Relaxed structures: P63/mmc C(0001) on F-43m NiMnSb(111)

3 cells of C(0001) on 1 of NiMnSb(111), with [01-10] along [01-1]; the film is strained by −2.5% and −2.5% in the plane and −0.3% along its normal. The learned potential PET-MAD placed the film on the substrate, for up to three pairs of terminations. DFT then relaxed up to 6 Å on each side of the interface, with the rest of the substrate held and the rest of the film rigid, and the same atoms of each slab alone.

The interface (C24Mn4Ni4Sb4), relaxed in r2SCAN+rVV10:
36
Lattice="4.1483 0 0 -2.0741 3.5925 0 0 0 38.4" pbc="T T F"
Sb 0 2.395 7.063
Ni 2.074 1.198 7.91
Mn 0 0 8.757
Sb 2.074 1.198 10.45
Ni 0 0 11.297
Mn 0 2.395 12.144
Sb 0 0 13.837
Ni 0 2.395 14.688
Mn 2.075 1.196 15.461
Sb 0.01 2.383 17.226
Ni 2.082 1.186 17.922
Mn -2.063 3.578 18.73
C 1.403 0.005 21.157
C 2.789 0.008 21.152
C -0.669 1.204 21.153
C 0.714 1.206 21.155
C -1.36 2.404 21.155
C 1.404 2.401 21.154
C 0.144 0.073 24.382
C 1.526 0.072 24.382
C -0.548 1.269 24.382
C 2.218 1.27 24.382
C 0.144 2.468 24.382
C 1.526 2.467 24.382
C 0.152 0.05 27.704
C 2.917 0.05 27.704
C 0.843 1.248 27.704
C 2.226 1.248 27.704
C -1.231 2.445 27.704
C 0.152 2.445 27.704
C 0.126 0.046 31.229
C 1.509 0.046 31.228
C -0.565 1.244 31.228
C 2.2 1.243 31.229
C 0.126 2.441 31.229
C 1.509 2.441 31.228

The strained slab of P63/mmc C(0001) alone (C24), relaxed in r2SCAN+rVV10:
24
Lattice="4.1483 0 0 -2.0741 3.5925 0 0 0 24" pbc="T T F"
C 1.474 0.059 6.796
C 2.856 0.058 6.796
C -0.6 1.256 6.796
C 0.782 1.256 6.796
C -1.292 2.453 6.796
C 1.474 2.454 6.796
C 0.129 0.07 10.268
C 1.511 0.069 10.268
C -0.563 1.267 10.268
C 2.203 1.267 10.268
C 0.129 2.465 10.269
C 1.511 2.464 10.269
C 0.187 0.088 13.736
C 2.953 0.088 13.736
C 0.879 1.285 13.736
C 2.262 1.285 13.736
C -1.195 2.483 13.736
C 0.187 2.483 13.736
C 0.162 0.083 17.261
C 1.544 0.084 17.26
C -0.53 1.281 17.26
C 2.236 1.281 17.261
C 0.162 2.478 17.261
C 1.544 2.479 17.26
